Relaxed structures from a DFT study of SiFN(CH3)2 adsorbed on Si-terminated tetragonal WSi2(112)

They can include metastable forms and reference structures, such as a clean host or a free molecule. Learned potentials proposed many of the starting structures, and made any amorphous part.

A slab (C2FH6NSi61W24), relaxed in rev-vdW-DF2 with the first 48 atoms held:
95
Lattice="12.8777 0 0 -3.2607 9.6582 0 0 0 27.5" pbc="T T F"
Si 3.079 3.092 6
Si 9.518 3.092 6
Si -0.154 6.311 6
Si 6.285 6.311 6
Si 3.051 9.531 6
Si 9.49 9.531 6
Si 5.51 2.3 6.67
Si 11.949 2.3 6.67
Si 2.276 5.519 6.67
Si 8.715 5.519 6.67
Si -0.957 8.739 6.67
Si 5.482 8.739 6.67
W 1.479 1.485 7.322
W 7.918 1.485 7.322
W 4.685 4.705 7.322
W 11.124 4.705 7.322
W 1.451 7.924 7.322
W 7.89 7.924 7.322
Si 3.887 0.671 7.973
Si 10.326 0.671 7.973
Si 0.654 3.89 7.973
Si 7.093 3.89 7.973
Si 3.86 7.109 7.973
Si 10.299 7.109 7.973
Si 3.085 3.098 8.643
Si 9.524 3.098 8.643
Si -0.148 6.317 8.643
Si 6.29 6.317 8.643
Si 3.057 9.537 8.643
Si 9.496 9.537 8.643
W 5.493 2.283 9.294
W 11.932 2.283 9.294
W 2.26 5.503 9.294
W 8.699 5.503 9.294
W -0.973 8.722 9.294
W 5.465 8.722 9.294
Si 1.462 1.468 9.946
Si 7.901 1.468 9.946
Si 4.668 4.688 9.946
Si 11.107 4.688 9.946
Si 1.435 7.907 9.946
Si 7.874 7.907 9.946
Si 3.893 0.676 10.616
Si 10.332 0.676 10.616
Si 0.66 3.896 10.616
Si 7.099 3.896 10.616
Si 3.866 7.115 10.616
Si 10.304 7.115 10.616
W 3.075 3.09 11.273
W 9.498 3.092 11.346
W -0.155 6.308 11.277
W 6.284 6.306 11.29
W 3.048 9.53 11.27
W 9.49 9.529 11.263
Si 5.504 2.27 11.874
Si 11.946 2.301 11.898
Si 2.269 5.514 11.882
Si 8.733 5.49 11.891
Si -0.955 8.74 11.88
Si 5.463 8.742 11.886
Si 7.866 7.933 12.642
Si 1.46 1.452 12.72
Si 4.644 4.698 12.73
Si 7.902 1.478 12.759
Si 11.105 4.716 12.782
Si 1.423 7.906 12.76
W 3.902 0.693 13.176
W 10.382 0.657 13.169
W 0.684 3.928 13.179
W 7.09 3.942 13.234
W 3.894 7.15 13.19
W 10.33 7.163 13.178
Si 2.996 3.105 13.89
Si -0.187 6.304 13.892
Si 6.208 6.319 13.892
Si 9.479 9.484 13.879
Si 3.032 9.578 13.878
Si 9.79 2.976 13.976
Si 5.308 2.526 14.348
Si -0.625 2.147 14.443
Si 2.225 5.692 14.405
Si 8.506 5.989 14.409
Si -0.893 8.781 14.402
Si 5.442 8.9 14.407
Si 8.1 3.566 15.423
H 10.673 4.927 16.169
N 8.567 5.195 16.208
F 7.812 2.648 16.732
H 6.523 5.6 16.655
C 9.899 5.282 16.861
C 7.514 5.727 17.115
H 10.109 6.33 17.126
H 7.69 6.798 17.299
H 9.902 4.662 17.77
H 7.539 5.178 18.068

A slab (C2FH6NSi61W24), relaxed in rev-vdW-DF2 with the first 48 atoms held:
95
Lattice="12.8777 0 0 -3.2607 9.6582 0 0 0 27.5" pbc="T T F"
Si 3.079 3.092 6
Si 9.518 3.092 6
Si -0.154 6.311 6
Si 6.285 6.311 6
Si 3.051 9.531 6
Si 9.49 9.531 6
Si 5.51 2.3 6.67
Si 11.949 2.3 6.67
Si 2.276 5.519 6.67
Si 8.715 5.519 6.67
Si -0.957 8.739 6.67
Si 5.482 8.739 6.67
W 1.479 1.485 7.322
W 7.918 1.485 7.322
W 4.685 4.705 7.322
W 11.124 4.705 7.322
W 1.451 7.924 7.322
W 7.89 7.924 7.322
Si 3.887 0.671 7.973
Si 10.326 0.671 7.973
Si 0.654 3.89 7.973
Si 7.093 3.89 7.973
Si 3.86 7.109 7.973
Si 10.299 7.109 7.973
Si 3.085 3.098 8.643
Si 9.524 3.098 8.643
Si -0.148 6.317 8.643
Si 6.29 6.317 8.643
Si 3.057 9.537 8.643
Si 9.496 9.537 8.643
W 5.493 2.283 9.294
W 11.932 2.283 9.294
W 2.26 5.503 9.294
W 8.699 5.503 9.294
W -0.973 8.722 9.294
W 5.465 8.722 9.294
Si 1.462 1.468 9.946
Si 7.901 1.468 9.946
Si 4.668 4.688 9.946
Si 11.107 4.688 9.946
Si 1.435 7.907 9.946
Si 7.874 7.907 9.946
Si 3.893 0.676 10.616
Si 10.332 0.676 10.616
Si 0.66 3.896 10.616
Si 7.099 3.896 10.616
Si 3.866 7.115 10.616
Si 10.304 7.115 10.616
W 3.071 3.091 11.277
W 9.529 3.088 11.309
W -0.17 6.306 11.291
W 6.293 6.322 11.307
W 3.043 9.523 11.272
W 9.489 9.522 11.295
Si 5.5 2.295 11.877
Si 11.952 2.287 11.901
Si 2.276 5.513 11.891
Si 8.691 5.522 11.873
Si -0.951 8.726 11.905
Si 5.462 8.732 11.886
Si 7.847 7.948 12.543
Si 7.852 1.448 12.705
Si 1.492 1.49 12.723
Si 11.155 4.669 12.669
Si 4.647 4.676 12.757
Si 1.423 7.899 12.769
W 3.93 0.704 13.18
W 10.379 0.677 13.185
W 0.68 3.931 13.194
W 7.132 3.906 13.168
W 3.917 7.135 13.195
W 10.265 7.156 13.242
Si 9.464 2.887 13.923
Si 3.043 3.104 13.905
Si -0.198 6.323 13.914
Si 6.284 6.265 13.922
Si 2.994 9.539 13.895
Si 9.525 9.572 13.873
Si 5.433 2.519 14.382
Si 9.198 5.106 14.371
Si 2.219 5.723 14.414
Si 5.327 8.998 14.39
Si 12.102 2.288 14.45
Si -0.927 8.893 14.451
Si 8.285 7.348 14.985
N 8.774 5.756 16.083
H 6.845 4.891 16.26
F 8.044 8.294 16.298
H -2.146 6.542 16.361
C 7.719 5.104 16.889
C 9.956 6.027 16.944
H 8.095 4.153 17.298
H 10.363 5.076 17.324
H 7.431 5.77 17.717
H 9.654 6.664 17.788

A slab (C2FH6NSi61W24), relaxed in rev-vdW-DF2 with the first 48 atoms held:
95
Lattice="12.8777 0 0 -3.2607 9.6582 0 0 0 27.5" pbc="T T F"
Si 3.079 3.092 6
Si 9.518 3.092 6
Si -0.154 6.311 6
Si 6.285 6.311 6
Si 3.051 9.531 6
Si 9.49 9.531 6
Si 5.51 2.3 6.67
Si 11.949 2.3 6.67
Si 2.276 5.519 6.67
Si 8.715 5.519 6.67
Si -0.957 8.739 6.67
Si 5.482 8.739 6.67
W 1.479 1.485 7.322
W 7.918 1.485 7.322
W 4.685 4.705 7.322
W 11.124 4.705 7.322
W 1.451 7.924 7.322
W 7.89 7.924 7.322
Si 3.887 0.671 7.973
Si 10.326 0.671 7.973
Si 0.654 3.89 7.973
Si 7.093 3.89 7.973
Si 3.86 7.109 7.973
Si 10.299 7.109 7.973
Si 3.085 3.098 8.643
Si 9.524 3.098 8.643
Si -0.148 6.317 8.643
Si 6.29 6.317 8.643
Si 3.057 9.537 8.643
Si 9.496 9.537 8.643
W 5.493 2.283 9.294
W 11.932 2.283 9.294
W 2.26 5.503 9.294
W 8.699 5.503 9.294
W -0.973 8.722 9.294
W 5.465 8.722 9.294
Si 1.462 1.468 9.946
Si 7.901 1.468 9.946
Si 4.668 4.688 9.946
Si 11.107 4.688 9.946
Si 1.435 7.907 9.946
Si 7.874 7.907 9.946
Si 3.893 0.676 10.616
Si 10.332 0.676 10.616
Si 0.66 3.896 10.616
Si 7.099 3.896 10.616
Si 3.866 7.115 10.616
Si 10.304 7.115 10.616
W 3.073 3.084 11.278
W 9.513 3.094 11.271
W -0.151 6.312 11.291
W 6.275 6.307 11.267
W 3.052 9.531 11.277
W 9.485 9.532 11.28
Si 5.504 2.291 11.885
Si 11.941 2.296 11.888
Si 2.283 5.496 11.856
Si 8.702 5.528 11.882
Si -0.963 8.733 11.883
Si 5.484 8.735 11.952
Si 1.442 1.477 12.749
Si 7.918 1.5 12.675
Si 4.646 4.669 12.749
Si 11.084 4.681 12.749
Si 1.42 7.922 12.734
Si 7.856 7.923 12.797
W 3.931 0.697 13.189
W 10.348 0.72 13.203
W 0.684 3.924 13.206
W 7.124 3.904 13.176
W 3.897 7.1 13.162
W 10.325 7.144 13.185
Si 6.321 6.298 13.84
Si 3.022 3.107 13.899
Si 9.477 3.087 13.89
Si -0.238 6.317 13.895
Si 3.011 9.527 13.861
Si 9.421 9.53 13.903
Si 11.894 2.464 14.376
Si 5.372 2.558 14.397
Si 8.759 5.576 14.405
Si 2.081 5.898 14.402
Si -1.089 9.009 14.384
Si 5.236 9.121 14.671
Si 4.289 7.075 15.592
H 1.6 8.277 16.074
N 2.539 6.372 16.242
F 5.169 6.163 16.627
H 3.259 4.448 16.787
C 1.651 7.435 16.78
H 0.634 7.038 16.927
C 2.595 5.226 17.184
H 1.583 4.809 17.309
H 2.047 7.792 17.744
H 2.979 5.561 18.158

A slab (C2FH6NSi61W24), relaxed in rev-vdW-DF2 with the first 48 atoms held:
95
Lattice="12.8777 0 0 -3.2607 9.6582 0 0 0 27.5" pbc="T T F"
Si 3.079 3.092 6
Si 9.518 3.092 6
Si -0.154 6.311 6
Si 6.285 6.311 6
Si 3.051 9.531 6
Si 9.49 9.531 6
Si 5.51 2.3 6.67
Si 11.949 2.3 6.67
Si 2.276 5.519 6.67
Si 8.715 5.519 6.67
Si -0.957 8.739 6.67
Si 5.482 8.739 6.67
W 1.479 1.485 7.322
W 7.918 1.485 7.322
W 4.685 4.705 7.322
W 11.124 4.705 7.322
W 1.451 7.924 7.322
W 7.89 7.924 7.322
Si 3.887 0.671 7.973
Si 10.326 0.671 7.973
Si 0.654 3.89 7.973
Si 7.093 3.89 7.973
Si 3.86 7.109 7.973
Si 10.299 7.109 7.973
Si 3.085 3.098 8.643
Si 9.524 3.098 8.643
Si -0.148 6.317 8.643
Si 6.29 6.317 8.643
Si 3.057 9.537 8.643
Si 9.496 9.537 8.643
W 5.493 2.283 9.294
W 11.932 2.283 9.294
W 2.26 5.503 9.294
W 8.699 5.503 9.294
W -0.973 8.722 9.294
W 5.465 8.722 9.294
Si 1.462 1.468 9.946
Si 7.901 1.468 9.946
Si 4.668 4.688 9.946
Si 11.107 4.688 9.946
Si 1.435 7.907 9.946
Si 7.874 7.907 9.946
Si 3.893 0.676 10.616
Si 10.332 0.676 10.616
Si 0.66 3.896 10.616
Si 7.099 3.896 10.616
Si 3.866 7.115 10.616
Si 10.304 7.115 10.616
W 3.073 3.089 11.269
W 9.512 3.095 11.271
W -0.161 6.31 11.268
W 6.292 6.308 11.279
W 3.048 9.527 11.27
W 9.488 9.53 11.28
Si 5.503 2.292 11.876
Si 11.937 2.3 11.883
Si 2.273 5.519 11.885
Si 8.714 5.522 11.938
Si -0.952 8.718 11.893
Si 5.486 8.73 11.88
Si 1.452 1.5 12.71
Si 7.878 1.464 12.757
Si 4.642 4.688 12.766
Si 11.079 4.695 12.768
Si 1.423 7.922 12.768
Si 7.872 7.896 12.768
W 3.934 0.718 13.18
W 10.359 0.703 13.181
W 0.684 3.918 13.175
W 7.11 3.897 13.162
W 3.894 7.14 13.183
W 10.352 7.148 13.245
Si 3.034 3.108 13.887
Si 9.464 3.103 13.882
Si -0.166 6.316 13.86
Si 6.223 6.326 13.883
Si 3.005 9.536 13.886
Si 9.418 9.542 13.881
Si 5.426 2.515 14.384
Si 11.834 2.548 14.396
Si 2.194 5.721 14.405
Si 5.369 8.981 14.386
Si -1.125 9.143 14.375
Si 8.437 5.601 14.567
Si 10.183 6.641 15.717
H 8.138 8.479 16.082
F -1.666 5.575 16.397
N 9.88 7.729 17.015
C 8.69 8.561 17.031
H 8.944 9.626 17.19
H 8.002 8.247 17.84
H -1.377 7.093 18.208
C -2.28 7.71 18.282
H -1.982 8.736 18.56
H 9.965 7.306 19.095

A slab (C2FH6NSi61W24), relaxed in rev-vdW-DF2 with the first 48 atoms held:
95
Lattice="12.8777 0 0 -3.2607 9.6582 0 0 0 27.5" pbc="T T F"
Si 3.079 3.092 6
Si 9.518 3.092 6
Si -0.154 6.311 6
Si 6.285 6.311 6
Si 3.051 9.531 6
Si 9.49 9.531 6
Si 5.51 2.3 6.67
Si 11.949 2.3 6.67
Si 2.276 5.519 6.67
Si 8.715 5.519 6.67
Si -0.957 8.739 6.67
Si 5.482 8.739 6.67
W 1.479 1.485 7.322
W 7.918 1.485 7.322
W 4.685 4.705 7.322
W 11.124 4.705 7.322
W 1.451 7.924 7.322
W 7.89 7.924 7.322
Si 3.887 0.671 7.973
Si 10.326 0.671 7.973
Si 0.654 3.89 7.973
Si 7.093 3.89 7.973
Si 3.86 7.109 7.973
Si 10.299 7.109 7.973
Si 3.085 3.098 8.643
Si 9.524 3.098 8.643
Si -0.148 6.317 8.643
Si 6.29 6.317 8.643
Si 3.057 9.537 8.643
Si 9.496 9.537 8.643
W 5.493 2.283 9.294
W 11.932 2.283 9.294
W 2.26 5.503 9.294
W 8.699 5.503 9.294
W -0.973 8.722 9.294
W 5.465 8.722 9.294
Si 1.462 1.468 9.946
Si 7.901 1.468 9.946
Si 4.668 4.688 9.946
Si 11.107 4.688 9.946
Si 1.435 7.907 9.946
Si 7.874 7.907 9.946
Si 3.893 0.676 10.616
Si 10.332 0.676 10.616
Si 0.66 3.896 10.616
Si 7.099 3.896 10.616
Si 3.866 7.115 10.616
Si 10.304 7.115 10.616
W -0.161 6.288 11.246
W 3.076 3.095 11.278
W 9.512 3.092 11.272
W 6.287 6.309 11.265
W 3.055 9.54 11.261
W 9.488 9.528 11.268
Si 5.499 2.288 11.879
Si 11.948 2.288 11.865
Si 8.716 5.51 11.877
Si -0.923 8.703 11.876
Si 5.479 8.741 11.876
Si 2.238 5.533 11.95
Si 4.699 4.7 12.632
Si 1.447 1.464 12.748
Si 7.897 1.456 12.742
Si 7.864 7.904 12.741
Si 11.107 4.718 12.75
Si 1.371 7.815 12.964
W 3.922 0.706 13.182
W 10.349 0.691 13.177
W 7.105 3.928 13.189
W 3.913 7.147 13.172
W 10.329 7.139 13.177
W 0.67 3.912 13.255
Si 3.067 3.046 13.873
Si 9.454 3.118 13.883
Si 6.245 6.3 13.878
Si 3.034 9.479 13.862
Si 9.456 9.537 13.877
Si -0.242 6.316 14.066
Si 11.787 2.469 14.332
Si 5.703 2.203 14.386
Si 8.623 5.74 14.379
Si 5.531 8.787 14.385
Si -1.049 8.938 14.367
Si 2.869 5.36 14.594
Si 0.991 4.561 15.634
N -0.11 5.959 16.109
H 11.042 4.72 16.156
H 1.428 7.394 16.393
C -1.38 5.535 16.738
H -2.084 6.381 16.758
C 0.511 7.051 16.891
F 1.045 3.651 16.982
H -0.191 7.898 16.961
H -1.193 5.182 17.765
H 0.753 6.699 17.907

A slab (C2FH6NSi61W24), relaxed in rev-vdW-DF2 with the first 48 atoms held:
95
Lattice="12.8777 0 0 -3.2607 9.6582 0 0 0 27.5" pbc="T T F"
Si 3.079 3.092 6
Si 9.518 3.092 6
Si -0.154 6.311 6
Si 6.285 6.311 6
Si 3.051 9.531 6
Si 9.49 9.531 6
Si 5.51 2.3 6.67
Si 11.949 2.3 6.67
Si 2.276 5.519 6.67
Si 8.715 5.519 6.67
Si -0.957 8.739 6.67
Si 5.482 8.739 6.67
W 1.479 1.485 7.322
W 7.918 1.485 7.322
W 4.685 4.705 7.322
W 11.124 4.705 7.322
W 1.451 7.924 7.322
W 7.89 7.924 7.322
Si 3.887 0.671 7.973
Si 10.326 0.671 7.973
Si 0.654 3.89 7.973
Si 7.093 3.89 7.973
Si 3.86 7.109 7.973
Si 10.299 7.109 7.973
Si 3.085 3.098 8.643
Si 9.524 3.098 8.643
Si -0.148 6.317 8.643
Si 6.29 6.317 8.643
Si 3.057 9.537 8.643
Si 9.496 9.537 8.643
W 5.493 2.283 9.294
W 11.932 2.283 9.294
W 2.26 5.503 9.294
W 8.699 5.503 9.294
W -0.973 8.722 9.294
W 5.465 8.722 9.294
Si 1.462 1.468 9.946
Si 7.901 1.468 9.946
Si 4.668 4.688 9.946
Si 11.107 4.688 9.946
Si 1.435 7.907 9.946
Si 7.874 7.907 9.946
Si 3.893 0.676 10.616
Si 10.332 0.676 10.616
Si 0.66 3.896 10.616
Si 7.099 3.896 10.616
Si 3.866 7.115 10.616
Si 10.304 7.115 10.616
W 3.079 3.09 11.263
W 9.514 3.091 11.27
W -0.173 6.312 11.346
W 6.281 6.309 11.273
W 3.05 9.527 11.277
W 9.49 9.526 11.29
Si 5.511 2.301 11.88
Si 11.93 2.303 11.886
Si 2.274 5.52 11.898
Si 8.71 5.489 11.875
Si -0.939 8.71 11.891
Si 5.474 8.733 11.883
Si 1.454 1.494 12.641
Si 4.665 4.671 12.72
Si 7.85 7.917 12.73
Si 7.89 1.467 12.759
Si 11.108 4.697 12.759
Si 1.434 7.935 12.782
W 3.919 0.724 13.178
W 10.36 0.711 13.19
W 0.71 3.877 13.169
W 7.108 3.912 13.176
W 3.89 7.147 13.179
W 10.296 7.161 13.234
Si 3.068 3.043 13.879
Si 9.498 3.138 13.878
Si 6.202 6.324 13.89
Si 3.019 9.524 13.892
Si 9.413 9.538 13.891
Si 0.117 6.195 13.976
Si 8.513 5.746 14.349
Si 5.573 2.342 14.403
Si 11.906 2.464 14.407
Si 2.582 5.365 14.444
Si 5.429 8.913 14.405
Si -1.168 9.211 14.408
Si -1.573 6.787 15.424
H 0.995 8.153 16.177
N -1.111 8.417 16.208
H 9.72 8.82 16.645
F -1.857 5.868 16.733
C 0.218 8.508 16.866
C -2.17 8.947 17.111
H 0.426 9.556 17.13
H 1.265 0.359 17.298
H 0.219 7.888 17.776
H -2.15 8.394 18.062
